Relaxed structures from a DFT study of the reaction Ga(C2H5)3(g) + H* → Ga(C2H5)2* + C2H6(g) (exchange with a surface group; the molecule's C atom bonds to the surface group's H atom, and the rest of the molecule stays on the surface) at a surface N atom on H-covered AlN(000-1)

They can include metastable forms and reference structures, such as a clean host or a free molecule. Learned potentials proposed many of the starting structures, and made any amorphous part.

A slab (48 Al, 27 H and 51 N atoms), relaxed in r2SCAN+rVV10 with the first 45 atoms held:
126
Lattice="10.7519 0 0 -5.3759 9.3114 0 0 0 27.5" pbc="T T F"
H 0.842 0.057 6
H 2.317 0.795 6
H 7.594 2.252 6
H 6.218 3.161 6
H 7.692 3.899 6
H 2.218 5.356 6
H 0.842 6.265 6
H 2.317 7.003 6
H -3.158 8.459 6
N 1.792 0 6.337
N 7.168 3.104 6.337
N 1.792 6.208 6.337
H 7.168 0 6.707
H -0.896 1.552 6.707
H 4.48 1.552 6.707
H 1.792 3.104 6.707
H -0.896 4.656 6.707
H 4.48 4.656 6.707
H -3.584 6.208 6.707
H -0.896 7.76 6.707
H 4.48 7.76 6.707
Al 1.792 0 8.287
Al 7.168 0 8.287
Al -0.896 1.552 8.287
Al 4.48 1.552 8.287
Al 1.792 3.104 8.287
Al 7.168 3.104 8.287
Al -0.896 4.656 8.287
Al 4.48 4.656 8.287
Al -3.584 6.208 8.287
Al 1.792 6.208 8.287
Al -0.896 7.76 8.287
Al 4.48 7.76 8.287
N 3.584 0 8.875
N 8.96 0 8.875
N 0.896 1.552 8.875
N 6.272 1.552 8.875
N -1.792 3.104 8.875
N 3.584 3.104 8.875
N 0.896 4.656 8.875
N 6.272 4.656 8.875
N -1.792 6.208 8.875
N 3.584 6.208 8.875
N -4.48 7.76 8.875
N 0.896 7.76 8.875
Al 8.96 0 10.749
Al 3.584 3.104 10.749
Al -1.792 6.207 10.749
Al 3.578 0 10.763
Al 0.899 1.547 10.763
Al 6.275 1.557 10.764
Al 8.954 3.104 10.763
Al 0.899 4.661 10.763
Al 6.275 4.651 10.763
Al 3.579 6.208 10.763
Al -4.477 7.764 10.764
Al 0.899 7.754 10.763
N 1.792 0 11.393
N 7.168 0 11.37
N -0.896 1.551 11.37
N 4.48 1.552 11.37
N 1.792 3.104 11.37
N 7.168 3.104 11.393
N -0.896 4.656 11.37
N 4.48 4.655 11.37
N -3.584 6.208 11.37
N 1.792 6.207 11.393
N -0.896 7.759 11.37
N 4.48 7.76 11.37
Al 7.158 0 13.247
Al 4.485 1.543 13.246
Al -0.891 1.561 13.246
Al 1.781 3.104 13.246
Al -0.891 4.647 13.247
Al 4.485 4.665 13.246
Al 7.157 6.208 13.246
Al -0.891 7.768 13.246
Al 4.485 7.75 13.246
Al 1.792 0 13.291
Al 7.168 3.104 13.291
Al 1.792 6.207 13.291
N 3.6 0 13.875
N 8.96 0 13.875
N 6.264 1.538 13.875
N 0.888 1.565 13.875
N -1.776 3.104 13.875
N 3.584 3.104 13.875
N 0.888 4.642 13.875
N 6.265 4.669 13.875
N -1.792 6.207 13.876
N 3.6 6.207 13.874
N 6.264 7.746 13.875
N 0.888 7.773 13.875
Al 8.96 0 15.733
Al 3.584 3.104 15.733
Al -1.792 6.208 15.733
Al 3.517 0 15.767
Al 0.929 1.494 15.767
Al 6.305 1.609 15.766
Al 8.893 3.103 15.767
Al 6.305 4.598 15.767
Al 0.929 4.713 15.767
Al 3.518 6.207 15.767
Al 0.929 7.702 15.766
Al -4.447 7.817 15.767
N 1.792 0 16.309
N 7.167 0 16.334
N -0.896 1.552 16.334
N 4.48 1.552 16.335
N 1.792 3.104 16.334
N 7.168 3.104 16.31
N -0.896 4.655 16.334
N 4.48 4.656 16.334
N -3.585 6.207 16.334
N 1.792 6.208 16.31
N -0.896 7.76 16.334
N 4.48 7.759 16.334
H 7.182 0 17.356
H 9.849 1.539 17.357
H 4.473 1.565 17.357
H 1.807 3.104 17.357
H 4.472 4.643 17.356
H -0.903 4.668 17.356
H -3.57 6.208 17.356
H -0.903 7.747 17.356
H 4.473 7.772 17.356

A molecule (6 C, 1 Ga and 15 H atoms), relaxed in r2SCAN+rVV10:
22
pbc="F F F"
Ga 0.396 -0.102 -0.038
C 0.193 -0.981 -1.794
C -0.609 -0.145 -2.797
H -0.767 -0.674 -3.742
H -1.595 0.118 -2.406
H -0.103 0.792 -3.038
H 1.174 -1.237 -2.205
H -0.317 -1.936 -1.62
C 2.144 -0.003 0.866
C 2.138 0.682 2.232
H 3.13 0.699 2.692
H 1.798 1.718 2.158
H 1.466 0.18 2.93
H 2.526 -1.028 0.949
H 2.84 0.498 0.184
C -1.228 0.672 0.776
C -2.437 -0.268 0.716
H -3.343 0.201 1.11
H -2.655 -0.582 -0.308
H -2.27 -1.177 1.298
H -1.027 0.975 1.807
H -1.453 1.597 0.231

A slab (48 Al, 6 C, 1 Ga, 42 H and 51 N atoms), relaxed in r2SCAN+rVV10 with the first 45 atoms held:
148
Lattice="10.7519 0 0 -5.3759 9.3114 0 0 0 27.5" pbc="T T F"
H 0.842 0.057 6
H 2.317 0.795 6
H 7.594 2.252 6
H 6.218 3.161 6
H 7.692 3.899 6
H 2.218 5.356 6
H 0.842 6.265 6
H 2.317 7.003 6
H -3.158 8.459 6
N 1.792 0 6.337
N 7.168 3.104 6.337
N 1.792 6.208 6.337
H 7.168 0 6.707
H -0.896 1.552 6.707
H 4.48 1.552 6.707
H 1.792 3.104 6.707
H -0.896 4.656 6.707
H 4.48 4.656 6.707
H -3.584 6.208 6.707
H -0.896 7.76 6.707
H 4.48 7.76 6.707
Al 1.792 0 8.287
Al 7.168 0 8.287
Al -0.896 1.552 8.287
Al 4.48 1.552 8.287
Al 1.792 3.104 8.287
Al 7.168 3.104 8.287
Al -0.896 4.656 8.287
Al 4.48 4.656 8.287
Al -3.584 6.208 8.287
Al 1.792 6.208 8.287
Al -0.896 7.76 8.287
Al 4.48 7.76 8.287
N 3.584 0 8.875
N 8.96 0 8.875
N 0.896 1.552 8.875
N 6.272 1.552 8.875
N -1.792 3.104 8.875
N 3.584 3.104 8.875
N 0.896 4.656 8.875
N 6.272 4.656 8.875
N -1.792 6.208 8.875
N 3.584 6.208 8.875
N -4.48 7.76 8.875
N 0.896 7.76 8.875
Al 3.584 3.106 10.75
Al -1.79 6.207 10.75
Al 3.579 0 10.765
Al 0.899 1.547 10.764
Al 6.276 1.557 10.765
Al 8.954 3.104 10.764
Al 6.275 4.65 10.765
Al 0.898 4.658 10.759
Al 3.581 6.208 10.759
Al -4.478 7.764 10.765
Al 0.898 7.756 10.759
Al 3.583 9.31 10.75
N 1.792 0 11.389
N 4.481 1.554 11.366
N 9.854 1.551 11.367
N 1.792 3.108 11.374
N 7.168 3.104 11.397
N -0.892 4.655 11.373
N 4.478 4.659 11.375
N -3.582 6.206 11.366
N 1.792 6.207 11.384
N -0.891 7.758 11.374
N 4.477 7.757 11.375
N 1.79 9.308 11.374
Al 4.488 1.544 13.241
Al -0.892 1.562 13.243
Al -0.891 4.649 13.249
Al 7.158 6.205 13.242
Al 1.791 0 13.287
Al 1.785 3.106 13.251
Al 7.168 3.103 13.298
Al 4.482 4.664 13.253
Al 1.793 6.207 13.265
Al -0.889 7.764 13.252
Al 4.481 7.751 13.254
Al 1.785 9.309 13.251
N 3.603 0.002 13.857
N 8.959 0.004 13.873
N 6.265 1.532 13.875
N 0.886 1.569 13.864
N -1.771 3.106 13.875
N 3.588 3.103 13.873
N 0.897 4.661 13.89
N 6.26 4.672 13.875
N -1.794 6.205 13.872
N 3.577 6.206 13.897
N 6.263 7.742 13.861
N 0.902 7.754 13.896
Al 3.517 0.004 15.747
Al 8.966 0.006 15.733
Al 3.589 3.098 15.734
Al -1.799 6.21 15.732
Al 0.929 1.493 15.757
Al 6.305 1.606 15.77
Al 8.896 3.104 15.771
Al 6.305 4.6 15.77
Al 0.917 4.687 15.773
Al 3.54 6.209 15.784
Al 0.916 7.718 15.782
Al -4.444 7.816 15.754
N 1.793 -0.001 16.28
N 4.483 1.545 16.327
N -0.892 1.556 16.334
N 1.794 3.1 16.306
N 7.168 3.103 16.295
N -0.895 4.66 16.337
N 4.478 4.657 16.336
N 7.165 6.209 16.333
N -0.901 7.767 16.296
N 4.485 7.764 16.304
N 1.797 9.305 16.343
N 1.788 6.198 16.44
H 4.468 1.544 17.349
H 1.801 3.11 17.328
H -0.93 7.772 17.317
H 4.494 7.786 17.326
H 7.193 0.001 17.366
H 9.861 1.538 17.357
H 4.477 4.632 17.359
H -0.904 4.674 17.36
H -3.573 6.22 17.355
H 3.539 3.143 18.532
Ga 1.749 6.13 18.543
H -0.851 6.511 18.654
H 3.367 8.183 18.849
H 4.277 6.679 18.912
H 1.08 3.578 19.033
H -0.017 7.999 19.079
C 0 6.908 19.223
C 3.344 7.158 19.243
C 1.855 4.281 19.371
C 3.21 3.58 19.48
H 3.995 4.277 19.79
H 3.208 2.759 20.205
H 1.538 4.531 20.391
C -0.268 6.601 20.701
C 3.355 7.23 20.773
H -0.412 5.53 20.858
H -1.167 7.103 21.072
H 2.53 7.841 21.143
H 3.248 6.241 21.226
H 4.279 7.667 21.166
H 0.56 6.905 21.344

A slab (48 Al, 6 C, 1 Ga, 42 H and 51 N atoms), relaxed in r2SCAN+rVV10 with the first 45 atoms held:
148
Lattice="10.7519 0 0 -5.3759 9.3114 0 0 0 27.5" pbc="T T F"
H 0.842 0.057 6
H 2.317 0.795 6
H 7.594 2.252 6
H 6.218 3.161 6
H 7.692 3.899 6
H 2.218 5.356 6
H 0.842 6.265 6
H 2.317 7.003 6
H -3.158 8.459 6
N 1.792 0 6.337
N 7.168 3.104 6.337
N 1.792 6.208 6.337
H 7.168 0 6.707
H -0.896 1.552 6.707
H 4.48 1.552 6.707
H 1.792 3.104 6.707
H -0.896 4.656 6.707
H 4.48 4.656 6.707
H -3.584 6.208 6.707
H -0.896 7.76 6.707
H 4.48 7.76 6.707
Al 1.792 0 8.287
Al 7.168 0 8.287
Al -0.896 1.552 8.287
Al 4.48 1.552 8.287
Al 1.792 3.104 8.287
Al 7.168 3.104 8.287
Al -0.896 4.656 8.287
Al 4.48 4.656 8.287
Al -3.584 6.208 8.287
Al 1.792 6.208 8.287
Al -0.896 7.76 8.287
Al 4.48 7.76 8.287
N 3.584 0 8.875
N 8.96 0 8.875
N 0.896 1.552 8.875
N 6.272 1.552 8.875
N -1.792 3.104 8.875
N 3.584 3.104 8.875
N 0.896 4.656 8.875
N 6.272 4.656 8.875
N -1.792 6.208 8.875
N 3.584 6.208 8.875
N -4.48 7.76 8.875
N 0.896 7.76 8.875
Al 3.581 0 10.759
Al 8.961 0 10.75
Al 0.898 1.549 10.759
Al 6.275 1.558 10.764
Al 3.584 3.103 10.75
Al 8.953 3.104 10.765
Al 0.899 4.66 10.765
Al 6.275 4.651 10.765
Al -1.793 6.209 10.75
Al 3.579 6.208 10.764
Al -4.478 7.762 10.759
Al 0.898 7.755 10.765
N 1.792 0 11.383
N 7.169 0.001 11.366
N 4.478 1.548 11.373
N -0.892 1.552 11.373
N 1.791 3.099 11.374
N 7.168 3.104 11.397
N -0.898 4.656 11.366
N 4.48 4.654 11.366
N -3.586 6.211 11.373
N 1.792 6.208 11.389
N -0.899 7.763 11.374
N 4.484 7.761 11.374
Al 7.156 0.002 13.242
Al 4.483 1.544 13.25
Al -0.892 4.645 13.242
Al 4.488 4.665 13.242
Al 1.792 0 13.264
Al -0.891 1.558 13.25
Al 1.785 3.101 13.252
Al 7.168 3.104 13.299
Al 1.792 6.208 13.288
Al 7.16 6.209 13.251
Al -0.894 7.768 13.252
Al 4.486 7.754 13.252
N 3.578 0.003 13.893
N 8.957 0.002 13.869
N 0.897 1.545 13.893
N 6.259 1.535 13.876
N -1.772 3.101 13.873
N 3.589 3.104 13.869
N 0.886 4.639 13.861
N 6.264 4.675 13.874
N -1.792 6.205 13.87
N 3.604 6.207 13.863
N -4.475 7.764 13.894
N 0.887 7.777 13.863
Al 8.951 -0.001 15.729
Al 3.59 3.111 15.728
Al -1.786 6.201 15.729
Al 3.542 -0.001 15.778
Al 0.919 1.516 15.779
Al 6.303 1.608 15.772
Al 8.896 3.103 15.769
Al 6.305 4.6 15.771
Al 0.928 4.714 15.754
Al 3.517 6.205 15.757
Al 0.931 7.703 15.756
Al -4.461 7.797 15.779
N 9.856 1.545 16.334
N 4.474 1.554 16.34
N 1.796 3.108 16.297
N 7.168 3.103 16.294
N -0.892 4.651 16.326
N 4.482 4.659 16.331
N -3.579 6.211 16.334
N 1.792 6.208 16.283
N -0.893 7.759 16.303
N 4.474 7.76 16.304
N 1.787 9.31 16.333
N -3.584 9.31 16.437
H 1.82 3.115 17.317
H -0.889 4.667 17.348
H -0.897 7.751 17.324
H 4.455 7.771 17.324
H 9.836 1.53 17.357
H 4.464 1.576 17.363
H 4.464 4.651 17.354
H -3.55 6.199 17.357
H 1.804 9.301 17.355
Ga 1.806 0.014 18.537
H 0.202 2.992 18.535
H -1.708 6.374 18.53
H 5.442 6.503 18.638
H 2.75 2.503 18.84
H 4.587 9.049 18.798
H -1.01 8.831 18.964
C 1.956 1.895 19.298
C -1.95 8.408 19.349
C 5.452 8.609 19.313
C 0.679 2.72 19.483
C -1.829 6.888 19.488
C 5.236 7.105 19.53
H 4.214 6.862 19.844
H -0.068 2.157 20.048
H 0.849 3.659 20.023
H -2.719 6.459 19.951
H -0.972 6.588 20.101
H 2.352 1.675 20.298
H 5.902 6.729 20.307
H 5.432 9.09 20.299
H -2.012 8.822 20.364

A slab (48 Al, 4 C, 1 Ga, 36 H and 51 N atoms), relaxed in r2SCAN+rVV10 with the first 45 atoms held:
140
Lattice="10.7519 0 0 -5.3759 9.3114 0 0 0 27.5" pbc="T T F"
H 0.842 0.057 6
H 2.317 0.795 6
H 7.594 2.252 6
H 6.218 3.161 6
H 7.692 3.899 6
H 2.218 5.356 6
H 0.842 6.265 6
H 2.317 7.003 6
H -3.158 8.459 6
N 1.792 0 6.337
N 7.168 3.104 6.337
N 1.792 6.208 6.337
H 7.168 0 6.707
H -0.896 1.552 6.707
H 4.48 1.552 6.707
H 1.792 3.104 6.707
H -0.896 4.656 6.707
H 4.48 4.656 6.707
H -3.584 6.208 6.707
H -0.896 7.76 6.707
H 4.48 7.76 6.707
Al 1.792 0 8.287
Al 7.168 0 8.287
Al -0.896 1.552 8.287
Al 4.48 1.552 8.287
Al 1.792 3.104 8.287
Al 7.168 3.104 8.287
Al -0.896 4.656 8.287
Al 4.48 4.656 8.287
Al -3.584 6.208 8.287
Al 1.792 6.208 8.287
Al -0.896 7.76 8.287
Al 4.48 7.76 8.287
N 3.584 0 8.875
N 8.96 0 8.875
N 0.896 1.552 8.875
N 6.272 1.552 8.875
N -1.792 3.104 8.875
N 3.584 3.104 8.875
N 0.896 4.656 8.875
N 6.272 4.656 8.875
N -1.792 6.208 8.875
N 3.584 6.208 8.875
N -4.48 7.76 8.875
N 0.896 7.76 8.875
Al 3.585 3.102 10.75
Al -1.793 6.212 10.746
Al 3.577 0.001 10.77
Al 8.96 0 10.754
Al 0.9 1.545 10.764
Al 6.273 1.552 10.766
Al 8.953 3.097 10.762
Al 0.897 4.656 10.76
Al 6.274 4.651 10.764
Al 3.584 6.209 10.757
Al -4.477 7.771 10.767
Al 0.899 7.76 10.755
N 1.792 0.004 11.411
N -0.891 1.548 11.378
N 4.48 1.551 11.374
N 1.793 3.1 11.366
N 7.165 3.099 11.386
N -0.903 4.656 11.351
N 4.477 4.658 11.372
N -3.586 6.213 11.362
N 1.794 6.214 11.371
N -0.888 7.761 11.378
N 4.479 7.759 11.377
N 1.792 9.305 11.386
Al 1.792 3.093 13.243
Al -0.913 4.65 13.217
Al 4.483 4.657 13.25
Al 1.795 6.214 13.244
Al 7.152 6.218 13.235
Al 1.788 0.015 13.324
Al 4.484 1.541 13.254
Al -0.875 1.561 13.261
Al 7.165 3.093 13.282
Al -0.884 7.768 13.256
Al 4.484 7.757 13.254
Al 1.786 9.301 13.269
N 0.883 4.66 13.795
N 6.272 4.67 13.847
N 8.964 0.003 13.892
N 6.264 1.526 13.879
N 0.895 1.587 13.926
N -1.78 3.101 13.852
N 3.586 3.1 13.874
N -1.799 6.215 13.852
N 3.58 6.21 13.88
N 0.904 7.742 13.93
N 6.258 7.75 13.884
N -1.77 9.305 13.885
Al 0.884 4.643 15.633
Al 8.883 3.096 15.741
Al 6.319 4.593 15.732
Al -1.811 6.211 15.705
Al 3.519 0.001 15.778
Al 8.974 0.014 15.752
Al 6.293 1.597 15.773
Al 3.547 3.109 15.753
Al 3.546 6.189 15.758
Al 0.931 7.664 15.831
Al -4.45 7.836 15.778
Al 0.971 1.586 15.88
N -0.916 4.658 16.234
N 1.793 0.018 16.317
N 4.473 1.55 16.334
N 7.164 3.094 16.29
N 4.511 4.654 16.272
N 7.161 6.212 16.32
N 4.467 7.752 16.346
N -0.894 1.57 16.358
N 1.81 3.228 16.432
N 1.794 6.092 16.422
N -0.896 7.741 16.352
N 1.796 9.285 16.359
H 4.543 4.64 17.289
H -0.88 4.654 17.252
H -3.565 6.188 17.342
H 7.194 0.019 17.381
H 4.435 1.569 17.355
H 9.809 1.594 17.379
H -0.96 7.721 17.373
H 4.467 7.758 17.368
Ga 1.892 4.642 18.004
H 4.895 3.206 18.712
H -0.339 3.652 18.839
H 4.186 5.605 18.878
H -0.403 5.402 18.983
C 0.24 4.528 19.151
C 3.49 4.821 19.202
C 4.254 3.534 19.536
H 3.572 2.711 19.764
H 3.048 5.212 20.123
H 4.911 3.66 20.402
C 0.535 4.413 20.648
H 1.209 3.58 20.863
H 1.011 5.316 21.037
H -0.376 4.253 21.232
